Relaxed structures from a DFT study of BC adsorbed on Si-terminated PtSi(011) (axes b < a < c)

They can include metastable forms and reference structures, such as a clean host or a free molecule. Learned potentials proposed many of the starting structures, and made any amorphous part.

A slab (BCPt48Si48), relaxed in rev-vdW-DF2 with the first 48 atoms held:
98
Lattice="13.2958 0 0 -5.9615 11.8844 0 0 0 22.5" pbc="T T F"
Si 6.135 1.099 6
Si 12.101 1.52 6
Si 1.321 4.07 6
Si 7.286 4.491 6
Si -3.494 7.041 6
Si 2.472 7.462 6
Si 4.988 10.012 6
Si -2.342 10.433 6
Pt 3.877 0.831 6.859
Pt 8.06 2.352 6.859
Pt -0.938 3.802 6.859
Pt 3.245 5.323 6.859
Pt 7.544 6.773 6.859
Pt -1.569 8.294 6.859
Pt 2.729 9.744 6.859
Pt 6.912 11.265 6.859
Pt 10.164 0.376 7.21
Pt 1.167 1.826 7.21
Pt 5.35 3.347 7.21
Pt 9.648 4.797 7.21
Pt 0.535 6.318 7.21
Pt 4.834 7.768 7.21
Pt -4.279 9.289 7.21
Pt 0.019 10.739 7.21
Si 7.906 0.108 8.069
Si 10.422 2.658 8.069
Si 3.091 3.079 8.069
Si 5.607 5.629 8.069
Si -1.723 6.051 8.069
Si 0.793 8.601 8.069
Si 6.758 9.022 8.069
Si -4.021 11.572 8.069
Si 4.608 0.151 9.099
Si 7.124 2.701 9.099
Si -0.206 3.122 9.099
Si 2.31 5.672 9.099
Si 8.275 6.093 9.099
Si -2.505 8.643 9.099
Si 3.461 9.065 9.099
Si 5.977 11.615 9.099
Pt 0.567 0.984 9.958
Pt 4.866 2.433 9.958
Pt 9.049 3.955 9.958
Pt 0.051 5.405 9.958
Pt 4.234 6.926 9.958
Pt 8.533 8.376 9.958
Pt -0.58 9.897 9.958
Pt 3.719 11.347 9.958
Pt 6.366 4.94 10.247
Pt -2.659 6.406 10.23
Pt 6.954 0.471 10.279
Pt 11.163 1.984 10.253
Pt 2.14 3.44 10.277
Pt 1.55 7.909 10.262
Pt 5.811 9.375 10.276
Pt -3.276 10.887 10.256
Si 2.856 1.297 11.123
Si 8.863 1.747 11.13
Si 4.136 4.614 11.119
Si 6.53 7.226 11.125
Si -0.682 7.577 11.112
Si 1.684 10.207 11.128
Si -1.986 4.263 11.192
Si 7.796 10.542 11.202
Si 4.435 10.421 12.183
Si -0.355 1.214 12.268
Si 5.558 1.662 12.266
Si 0.677 4.57 12.34
Si 3.228 7.164 12.298
Si 9.214 7.623 12.254
Si -1.525 10.16 12.276
Si 8.123 4.19 12.445
Pt 10.6 0.879 12.716
Pt 10.045 5.508 12.948
Pt 5.73 3.986 13.015
Pt 0.903 6.906 13.039
Pt 5.232 8.322 13.03
Pt -3.84 9.889 13.037
Pt 1.572 2.413 13.076
Pt 0.405 11.345 13.118
Pt 3.648 0.453 13.204
Pt 3.011 4.874 13.194
Pt 7.266 6.393 13.221
Pt -1.744 7.908 13.205
Pt 2.451 9.369 13.23
Pt 7.818 1.952 13.269
Pt -1.311 3.38 13.293
Pt 6.806 10.751 13.525
Si -1.096 5.679 14.093
Si 2.647 11.695 14.13
Si 1.416 0.192 14.187
Si 3.876 2.755 14.185
Si 4.97 6.105 14.174
Si 0.177 9.088 14.182
Si 7.657 8.584 14.266
Si 9.943 2.345 14.649
B 5.389 11.53 14.681
C 10.156 0.419 14.981

A slab (BCPt48Si48), relaxed in rev-vdW-DF2 with the first 48 atoms held:
98
Lattice="13.2958 0 0 -5.9615 11.8844 0 0 0 22.5" pbc="T T F"
Si 6.135 1.099 6
Si 12.101 1.52 6
Si 1.321 4.07 6
Si 7.286 4.491 6
Si -3.494 7.041 6
Si 2.472 7.462 6
Si 4.988 10.012 6
Si -2.342 10.433 6
Pt 3.877 0.831 6.859
Pt 8.06 2.352 6.859
Pt -0.938 3.802 6.859
Pt 3.245 5.323 6.859
Pt 7.544 6.773 6.859
Pt -1.569 8.294 6.859
Pt 2.729 9.744 6.859
Pt 6.912 11.265 6.859
Pt 10.164 0.376 7.21
Pt 1.167 1.826 7.21
Pt 5.35 3.347 7.21
Pt 9.648 4.797 7.21
Pt 0.535 6.318 7.21
Pt 4.834 7.768 7.21
Pt -4.279 9.289 7.21
Pt 0.019 10.739 7.21
Si 7.906 0.108 8.069
Si 10.422 2.658 8.069
Si 3.091 3.079 8.069
Si 5.607 5.629 8.069
Si -1.723 6.051 8.069
Si 0.793 8.601 8.069
Si 6.758 9.022 8.069
Si -4.021 11.572 8.069
Si 4.608 0.151 9.099
Si 7.124 2.701 9.099
Si -0.206 3.122 9.099
Si 2.31 5.672 9.099
Si 8.275 6.093 9.099
Si -2.505 8.643 9.099
Si 3.461 9.065 9.099
Si 5.977 11.615 9.099
Pt 0.567 0.984 9.958
Pt 4.866 2.433 9.958
Pt 9.049 3.955 9.958
Pt 0.051 5.405 9.958
Pt 4.234 6.926 9.958
Pt 8.533 8.376 9.958
Pt -0.58 9.897 9.958
Pt 3.719 11.347 9.958
Pt 6.343 4.926 10.236
Pt 5.816 9.395 10.247
Pt 6.951 0.473 10.266
Pt 11.174 1.969 10.267
Pt 2.13 3.439 10.258
Pt -2.675 6.416 10.259
Pt 1.542 7.909 10.258
Pt -3.269 10.875 10.269
Si 2.845 1.298 11.123
Si 8.942 1.64 11.119
Si -1.967 4.272 11.115
Si 4.1 4.615 11.118
Si 6.549 7.226 11.101
Si -0.686 7.58 11.123
Si 1.696 10.214 11.119
Si 7.796 10.568 11.125
Si -0.42 1.227 12.286
Si 5.517 1.633 12.288
Si 8.049 4.2 12.284
Si 0.718 4.628 12.294
Si 3.206 7.176 12.29
Si 9.212 7.588 12.294
Si -1.59 10.139 12.295
Si 4.384 10.568 12.279
Pt 5.208 8.361 12.919
Pt 10.546 0.981 13.048
Pt 1.548 2.452 13.045
Pt 5.709 3.95 13.016
Pt 10.047 5.386 13.026
Pt 0.393 11.345 13.043
Pt 0.906 6.928 13.06
Pt -3.916 9.88 13.093
Pt 3.566 0.417 13.207
Pt 7.827 1.908 13.195
Pt -1.231 3.396 13.193
Pt 7.29 6.364 13.207
Pt -1.786 7.844 13.206
Pt 2.426 9.355 13.203
Pt 6.703 10.831 13.225
Pt 3.026 4.884 13.261
Si 9.776 3.14 14.145
Si 4.96 6.104 14.079
Si 1.293 0.202 14.168
Si 3.817 2.705 14.165
Si -1.005 5.687 14.184
Si 7.465 8.711 14.176
Si 0.144 9.096 14.162
Si 2.671 11.647 14.158
B 6.21 6.838 15.379
C 7.39 7.591 15.559

A slab (BCPt48Si48), relaxed in rev-vdW-DF2 with the first 48 atoms held:
98
Lattice="13.2958 0 0 -5.9615 11.8844 0 0 0 22.5" pbc="T T F"
Si 6.135 1.099 6
Si 12.101 1.52 6
Si 1.321 4.07 6
Si 7.286 4.491 6
Si -3.494 7.041 6
Si 2.472 7.462 6
Si 4.988 10.012 6
Si -2.342 10.433 6
Pt 3.877 0.831 6.859
Pt 8.06 2.352 6.859
Pt -0.938 3.802 6.859
Pt 3.245 5.323 6.859
Pt 7.544 6.773 6.859
Pt -1.569 8.294 6.859
Pt 2.729 9.744 6.859
Pt 6.912 11.265 6.859
Pt 10.164 0.376 7.21
Pt 1.167 1.826 7.21
Pt 5.35 3.347 7.21
Pt 9.648 4.797 7.21
Pt 0.535 6.318 7.21
Pt 4.834 7.768 7.21
Pt -4.279 9.289 7.21
Pt 0.019 10.739 7.21
Si 7.906 0.108 8.069
Si 10.422 2.658 8.069
Si 3.091 3.079 8.069
Si 5.607 5.629 8.069
Si -1.723 6.051 8.069
Si 0.793 8.601 8.069
Si 6.758 9.022 8.069
Si -4.021 11.572 8.069
Si 4.608 0.151 9.099
Si 7.124 2.701 9.099
Si -0.206 3.122 9.099
Si 2.31 5.672 9.099
Si 8.275 6.093 9.099
Si -2.505 8.643 9.099
Si 3.461 9.065 9.099
Si 5.977 11.615 9.099
Pt 0.567 0.984 9.958
Pt 4.866 2.433 9.958
Pt 9.049 3.955 9.958
Pt 0.051 5.405 9.958
Pt 4.234 6.926 9.958
Pt 8.533 8.376 9.958
Pt -0.58 9.897 9.958
Pt 3.719 11.347 9.958
Pt 6.952 0.472 10.251
Pt 11.174 1.978 10.276
Pt 2.133 3.428 10.319
Pt 6.354 4.947 10.26
Pt -2.671 6.414 10.255
Pt 1.543 7.911 10.277
Pt 5.797 9.386 10.255
Pt -3.266 10.882 10.289
Si 2.889 1.293 11.124
Si 8.929 1.654 11.122
Si 4.126 4.617 11.136
Si 6.505 7.251 11.118
Si -0.693 7.584 11.12
Si 1.695 10.216 11.123
Si 7.795 10.543 11.095
Si -1.98 4.273 11.184
Si -0.483 1.249 12.226
Si 5.553 1.662 12.294
Si 8.026 4.219 12.266
Si 0.686 4.652 12.289
Si 3.216 7.184 12.298
Si 9.174 7.631 12.279
Si -1.568 10.155 12.266
Si 4.391 10.568 12.287
Pt 10.507 0.987 13.002
Pt 1.524 2.495 13.004
Pt 5.71 3.977 13.041
Pt 9.977 5.455 13.017
Pt 5.205 8.389 13.034
Pt 0.422 11.358 13.035
Pt 0.88 6.944 13.064
Pt 3.626 0.42 13.202
Pt 7.847 1.944 13.218
Pt 3.026 4.914 13.219
Pt 7.227 6.391 13.203
Pt -1.803 7.913 13.201
Pt 2.431 9.352 13.208
Pt -3.9 9.884 13.161
Pt 6.722 10.825 13.166
Pt -1.354 3.461 13.483
Si 1.406 0.119 14.171
Si 3.811 2.722 14.151
Si -1.048 5.788 14.156
Si 4.968 6.138 14.191
Si 7.46 8.657 14.165
Si 0.15 9.143 14.2
Si 2.684 11.657 14.153
Si 9.646 3.277 14.27
B -0.167 2.403 14.727
C 0.834 1.493 15.124

A slab (BCPt48Si48), relaxed in rev-vdW-DF2 with the first 48 atoms held:
98
Lattice="13.2958 0 0 -5.9615 11.8844 0 0 0 22.5" pbc="T T F"
Si 6.135 1.099 6
Si 12.101 1.52 6
Si 1.321 4.07 6
Si 7.286 4.491 6
Si -3.494 7.041 6
Si 2.472 7.462 6
Si 4.988 10.012 6
Si -2.342 10.433 6
Pt 3.877 0.831 6.859
Pt 8.06 2.352 6.859
Pt -0.938 3.802 6.859
Pt 3.245 5.323 6.859
Pt 7.544 6.773 6.859
Pt -1.569 8.294 6.859
Pt 2.729 9.744 6.859
Pt 6.912 11.265 6.859
Pt 10.164 0.376 7.21
Pt 1.167 1.826 7.21
Pt 5.35 3.347 7.21
Pt 9.648 4.797 7.21
Pt 0.535 6.318 7.21
Pt 4.834 7.768 7.21
Pt -4.279 9.289 7.21
Pt 0.019 10.739 7.21
Si 7.906 0.108 8.069
Si 10.422 2.658 8.069
Si 3.091 3.079 8.069
Si 5.607 5.629 8.069
Si -1.723 6.051 8.069
Si 0.793 8.601 8.069
Si 6.758 9.022 8.069
Si -4.021 11.572 8.069
Si 4.608 0.151 9.099
Si 7.124 2.701 9.099
Si -0.206 3.122 9.099
Si 2.31 5.672 9.099
Si 8.275 6.093 9.099
Si -2.505 8.643 9.099
Si 3.461 9.065 9.099
Si 5.977 11.615 9.099
Pt 0.567 0.984 9.958
Pt 4.866 2.433 9.958
Pt 9.049 3.955 9.958
Pt 0.051 5.405 9.958
Pt 4.234 6.926 9.958
Pt 8.533 8.376 9.958
Pt -0.58 9.897 9.958
Pt 3.719 11.347 9.958
Pt 11.189 1.973 10.237
Pt 6.957 0.461 10.252
Pt 2.136 3.444 10.267
Pt 6.359 4.943 10.261
Pt -2.683 6.409 10.282
Pt 1.544 7.906 10.259
Pt 5.802 9.381 10.258
Pt -3.27 10.883 10.268
Si 2.84 1.301 11.119
Si 8.938 1.658 11.083
Si -1.952 4.272 11.114
Si 4.126 4.615 11.117
Si 6.507 7.244 11.125
Si -0.689 7.583 11.129
Si 1.719 10.191 11.123
Si 7.793 10.55 11.118
Si -0.424 1.231 12.284
Si 5.5 1.645 12.27
Si 8.029 4.2 12.29
Si 0.723 4.635 12.282
Si 3.236 7.184 12.297
Si 9.193 7.576 12.295
Si -1.61 10.104 12.283
Si 4.393 10.553 12.295
Pt 10.535 0.981 12.954
Pt 1.544 2.44 13.05
Pt 5.695 3.958 13.036
Pt 0.927 6.945 13.038
Pt -3.919 9.89 13.044
Pt 0.371 11.3 12.977
Pt 7.791 1.904 13.143
Pt 9.998 5.381 13.113
Pt 5.206 8.38 13.062
Pt 3.572 0.415 13.195
Pt -1.213 3.423 13.207
Pt 3.016 4.881 13.196
Pt 7.232 6.375 13.208
Pt -1.81 7.815 13.214
Pt 6.695 10.821 13.201
Pt 2.442 9.386 13.278
Si 3.811 2.712 14.149
Si 9.823 3.152 14.101
Si 0.131 9.08 14.14
Si 1.298 0.181 14.162
Si -0.968 5.699 14.18
Si 4.954 6.113 14.174
Si 7.481 8.665 14.173
Si 2.639 11.667 14.165
B 8.829 2.015 15.335
C 8.281 0.749 15.638

A slab (BCPt48Si48), relaxed in rev-vdW-DF2 with the first 48 atoms held:
98
Lattice="13.2958 0 0 -5.9615 11.8844 0 0 0 22.5" pbc="T T F"
Si 6.135 1.099 6
Si 12.101 1.52 6
Si 1.321 4.07 6
Si 7.286 4.491 6
Si -3.494 7.041 6
Si 2.472 7.462 6
Si 4.988 10.012 6
Si -2.342 10.433 6
Pt 3.877 0.831 6.859
Pt 8.06 2.352 6.859
Pt -0.938 3.802 6.859
Pt 3.245 5.323 6.859
Pt 7.544 6.773 6.859
Pt -1.569 8.294 6.859
Pt 2.729 9.744 6.859
Pt 6.912 11.265 6.859
Pt 10.164 0.376 7.21
Pt 1.167 1.826 7.21
Pt 5.35 3.347 7.21
Pt 9.648 4.797 7.21
Pt 0.535 6.318 7.21
Pt 4.834 7.768 7.21
Pt -4.279 9.289 7.21
Pt 0.019 10.739 7.21
Si 7.906 0.108 8.069
Si 10.422 2.658 8.069
Si 3.091 3.079 8.069
Si 5.607 5.629 8.069
Si -1.723 6.051 8.069
Si 0.793 8.601 8.069
Si 6.758 9.022 8.069
Si -4.021 11.572 8.069
Si 4.608 0.151 9.099
Si 7.124 2.701 9.099
Si -0.206 3.122 9.099
Si 2.31 5.672 9.099
Si 8.275 6.093 9.099
Si -2.505 8.643 9.099
Si 3.461 9.065 9.099
Si 5.977 11.615 9.099
Pt 0.567 0.984 9.958
Pt 4.866 2.433 9.958
Pt 9.049 3.955 9.958
Pt 0.051 5.405 9.958
Pt 4.234 6.926 9.958
Pt 8.533 8.376 9.958
Pt -0.58 9.897 9.958
Pt 3.719 11.347 9.958
Pt 1.533 7.898 10.23
Pt 6.961 0.481 10.288
Pt 11.168 1.97 10.254
Pt 2.143 3.448 10.263
Pt 6.362 4.929 10.261
Pt -2.679 6.415 10.256
Pt 5.808 9.367 10.337
Pt -3.271 10.88 10.262
Si 2.849 1.301 11.114
Si 8.943 1.651 11.145
Si -1.961 4.272 11.114
Si 4.135 4.611 11.122
Si 6.545 7.223 11.103
Si -0.691 7.581 11.118
Si 1.701 10.202 11.108
Si 7.803 10.546 11.144
Si 4.415 10.571 12.222
Si -0.419 1.24 12.296
Si 5.563 1.642 12.281
Si 8.077 4.196 12.284
Si 0.747 4.619 12.286
Si 3.288 7.18 12.314
Si 9.222 7.596 12.282
Si -1.56 10.156 12.294
Pt 10.538 0.989 13.043
Pt 1.574 2.443 13.042
Pt 5.761 3.93 13.04
Pt 10.052 5.413 13.039
Pt 0.92 6.912 13.02
Pt -3.893 9.905 13.046
Pt 0.414 11.367 13.076
Pt 3.599 0.442 13.191
Pt -1.214 3.403 13.193
Pt 3.062 4.882 13.213
Pt 7.261 6.371 13.184
Pt -1.771 7.858 13.207
Pt 2.41 9.314 13.195
Pt 6.722 10.864 13.23
Pt 7.876 1.937 13.278
Pt 5.267 8.452 13.335
Si 9.816 3.179 14.149
Si 1.329 0.195 14.168
Si 3.841 2.718 14.185
Si -0.977 5.698 14.162
Si 5.012 6.065 14.18
Si 0.155 9.113 14.151
Si 2.655 11.678 14.207
Si 7.602 8.625 14.251
B 4.203 9.473 14.732
C 3.267 10.384 15.266
